Relaxed structures: P6/mmm ScB2(10-11) on P63/mmc ZrNi3(0001)

5 cells of ScB2(10-11) on 3 of ZrNi3(0001), with [10-1-2] along [1-100]; the film is strained by +2.0% and +0.2% in the plane and −0.1% along its normal. The learned potential PET-MAD placed the film on the substrate, for up to three pairs of terminations. DFT then relaxed up to 6 Å on each side of the interface, with the rest of the substrate held and the rest of the film rigid, and the same atoms of each slab alone.

The interface (60 B, 54 Ni, 30 Sc and 18 Zr atoms), relaxed in r2SCAN+rVV10:
162
Lattice="0 9.0903 0 -7.8724 -4.5451 0 0 0 38.4" pbc="T T F"
Zr -7.87 -1.513 7.375
Ni -5.248 -1.495 7.424
Zr -2.622 -1.513 7.375
Ni -3.953 0.746 7.423
Ni -6.544 0.751 7.422
Ni -1.296 0.751 7.422
Zr -5.246 3.032 7.375
Ni -2.624 3.05 7.424
Ni -6.577 5.291 7.423
Ni -3.92 5.296 7.422
Ni -1.328 5.291 7.423
Ni 0 7.596 7.424
Zr -5.248 -3.029 9.5
Ni -6.484 -0.712 9.482
Ni -4.012 -0.713 9.482
Ni -1.236 -0.712 9.482
Ni -5.248 1.429 9.48
Ni 0.001 1.429 9.48
Zr -2.624 1.516 9.5
Ni -6.636 3.832 9.482
Ni -3.86 3.833 9.482
Ni -1.388 3.832 9.482
Ni -2.623 5.974 9.48
Zr 0 6.061 9.5
Ni -6.655 -3.842 11.62
Zr -2.624 -1.515 11.607
Ni -5.248 -1.404 11.62
Ni -6.466 0.703 11.62
Ni -4.031 0.703 11.62
Ni -1.217 0.703 11.62
Zr -5.248 3.03 11.607
Zr 0 3.03 11.607
Ni -2.624 3.141 11.62
Ni -3.842 5.249 11.62
Ni -1.407 5.248 11.62
Ni 0 7.686 11.62
Ni -7.871 -3.156 13.746
Ni -6.47 -0.715 13.735
Ni -4.029 -0.718 13.748
Ni -5.245 1.417 13.737
Zr -2.621 1.503 13.732
Ni -3.839 3.831 13.748
Ni -1.398 3.828 13.735
Zr -5.252 6.047 13.731
Ni -2.627 5.962 13.739
Zr -0.001 6.061 13.722
Ni -6.64 3.828 13.757
Ni -1.228 8.374 13.756
Zr -7.87 -1.58 15.84
Ni -6.462 0.685 15.822
Ni -1.408 5.228 15.824
Ni -5.264 -1.45 15.867
Zr -2.642 -1.517 15.886
Ni -4.054 0.682 15.861
Ni -1.234 0.703 15.915
Zr -5.226 3.027 15.885
Ni -2.604 3.096 15.867
Ni -7.871 3.198 15.877
Ni -6.635 5.248 15.916
Ni -3.815 5.227 15.866
Zr -7.87 1.54 17.781
Ni -6.651 -0.762 17.907
Ni -1.218 3.783 17.91
Ni -4.26 -0.705 17.996
Zr -2.747 1.417 17.968
Ni -6.584 3.836 18.05
Ni -3.612 3.839 18
Zr -5.128 5.959 17.974
Ni -1.303 -0.708 18.055
Ni -5.376 1.448 18.054
Ni -2.496 5.992 18.059
Ni -0.007 1.403 18.478
B -4.644 0.531 19.816
B -3.251 5.073 19.817
B -1.522 0.536 19.93
B -6.372 5.084 19.927
B -0.011 4.952 19.956
Sc -3.115 -1.472 20.149
Sc -4.781 3.074 20.146
Sc -6.317 -1.492 20.258
Sc -1.579 3.056 20.258
Sc -0.012 7.653 20.261
B -6.297 1.045 20.439
B -1.598 5.589 20.441
B -3.123 1.084 20.561
B -0.01 1.095 20.627
B -4.77 5.632 20.561
B -1.592 6.75 21.949
B -4.735 -2.334 21.986
B -6.305 2.203 21.951
B -3.162 2.211 21.984
B -0.012 2.225 22.023
Sc -4.726 0.225 22.299
Sc -1.591 0.217 22.349
Sc -6.304 4.761 22.349
Sc -3.171 4.77 22.3
Sc -0.013 4.75 22.341
B -6.303 -1.764 22.72
B -3.163 -1.788 22.682
B -4.736 2.756 22.683
B -1.595 2.78 22.719
B -0.013 7.298 22.687
B -3.162 -0.654 24.111
B -6.303 -0.647 24.125
B -4.734 3.893 24.11
B -1.595 3.897 24.125
B -0.013 8.43 24.118
Sc -4.732 -2.649 24.466
Sc -6.31 1.892 24.454
Sc -3.167 1.896 24.466
Sc -0.015 1.897 24.47
Sc -1.591 6.437 24.453
B -4.737 -0.09 24.828
B -1.588 -0.09 24.828
B -6.311 4.455 24.828
B -3.162 4.455 24.828
B -0.013 4.455 24.828
B -6.311 -3.505 26.263
B -4.737 1.04 26.263
B -1.588 1.04 26.263
B -3.162 5.585 26.263
B -0.013 5.585 26.263
Sc -6.313 -0.964 26.617
Sc -3.164 -0.964 26.617
Sc -4.739 3.581 26.617
Sc -1.59 3.581 26.617
Sc -0.015 8.126 26.617
B -6.313 1.597 26.967
B -3.164 1.597 26.967
B -0.015 1.597 26.967
B -4.738 6.142 26.967
B -1.589 6.142 26.967
B -4.738 -1.838 28.423
B -6.312 2.707 28.423
B -3.163 2.707 28.423
B -0.014 2.707 28.423
B -1.589 7.252 28.423
Sc -4.738 0.71 28.71
Sc -1.589 0.71 28.71
Sc -6.313 5.256 28.71
Sc -3.164 5.256 28.71
Sc -0.015 5.256 28.71
B -6.314 -1.306 29.128
B -3.165 -1.306 29.128
B -4.739 3.239 29.128
B -1.59 3.24 29.128
B -0.016 7.785 29.128
B -6.316 -0.11 30.606
B -3.167 -0.11 30.606
B -4.741 4.435 30.606
B -1.592 4.435 30.606
B -0.018 8.98 30.606
Sc -4.741 -2.135 30.946
Sc -6.315 2.41 30.946
Sc -3.166 2.41 30.946
Sc -0.017 2.41 30.946
Sc -1.592 6.956 30.946
B -4.74 0.457 31.05
B -1.591 0.457 31.05
B -6.315 5.002 31.05
B -3.166 5.002 31.05
B -0.017 5.002 31.05

The strained slab of P6/mmm ScB2(10-11) alone (60 B and 30 Sc atoms), relaxed in r2SCAN+rVV10:
90
Lattice="0 9.0903 0 -7.8724 -4.5451 0 0 0 25.6" pbc="T T F"
B -4.737 0.431 7.302
B -1.588 0.431 7.302
B -6.312 4.976 7.302
B -3.163 4.977 7.302
B -0.014 4.976 7.302
Sc -6.308 -1.529 7.393
Sc -3.159 -1.529 7.393
Sc -4.733 3.016 7.393
Sc -1.585 3.016 7.393
Sc -0.01 7.561 7.393
B -6.312 0.997 7.77
B -3.163 0.997 7.77
B -0.014 0.997 7.77
B -4.737 5.542 7.77
B -1.588 5.542 7.77
B -4.735 -2.35 9.214
B -6.31 2.195 9.214
B -3.161 2.195 9.214
B -0.012 2.195 9.214
B -1.586 6.74 9.214
Sc -4.734 0.162 9.622
Sc -1.585 0.162 9.622
Sc -6.308 4.708 9.622
Sc -3.159 4.707 9.622
Sc -0.01 4.707 9.622
B -6.311 -1.819 9.924
B -3.162 -1.819 9.924
B -4.736 2.726 9.924
B -1.587 2.726 9.924
B -0.013 7.271 9.924
B -6.311 -0.699 11.371
B -3.162 -0.699 11.371
B -4.737 3.846 11.372
B -1.588 3.846 11.372
B -0.013 8.391 11.372
Sc -4.737 -2.693 11.705
Sc -6.311 1.853 11.705
Sc -3.162 1.853 11.705
Sc -0.013 1.853 11.705
Sc -1.588 6.398 11.705
B -4.737 -0.143 12.083
B -1.589 -0.143 12.083
B -6.312 4.402 12.083
B -3.163 4.402 12.083
B -0.014 4.402 12.083
B -6.312 -3.558 13.518
B -4.737 0.987 13.518
B -1.589 0.987 13.518
B -3.163 5.532 13.518
B -0.014 5.532 13.518
Sc -6.314 -1.017 13.872
Sc -3.165 -1.017 13.872
Sc -4.739 3.529 13.872
Sc -1.59 3.529 13.872
Sc -0.016 8.074 13.872
B -6.313 1.544 14.223
B -3.164 1.544 14.223
B -0.015 1.544 14.223
B -4.739 6.089 14.223
B -1.59 6.089 14.223
B -4.738 -1.891 15.678
B -6.313 2.654 15.678
B -3.164 2.654 15.678
B -0.015 2.654 15.678
B -1.589 7.2 15.678
Sc -4.739 0.658 15.966
Sc -1.59 0.658 15.966
Sc -6.313 5.203 15.966
Sc -3.164 5.203 15.966
Sc -0.015 5.203 15.966
B -6.314 -1.358 16.384
B -3.165 -1.358 16.384
B -4.74 3.187 16.384
B -1.591 3.187 16.384
B -0.016 7.732 16.384
B -6.316 -0.163 17.862
B -3.167 -0.163 17.862
B -4.742 4.382 17.862
B -1.593 4.382 17.862
B -0.018 8.928 17.862
Sc -4.741 -2.187 18.201
Sc -6.316 2.358 18.201
Sc -3.167 2.358 18.201
Sc -0.018 2.358 18.201
Sc -1.592 6.903 18.201
B -4.741 0.404 18.306
B -1.592 0.404 18.306
B -6.315 4.949 18.306
B -3.166 4.949 18.306
B -0.018 4.949 18.306
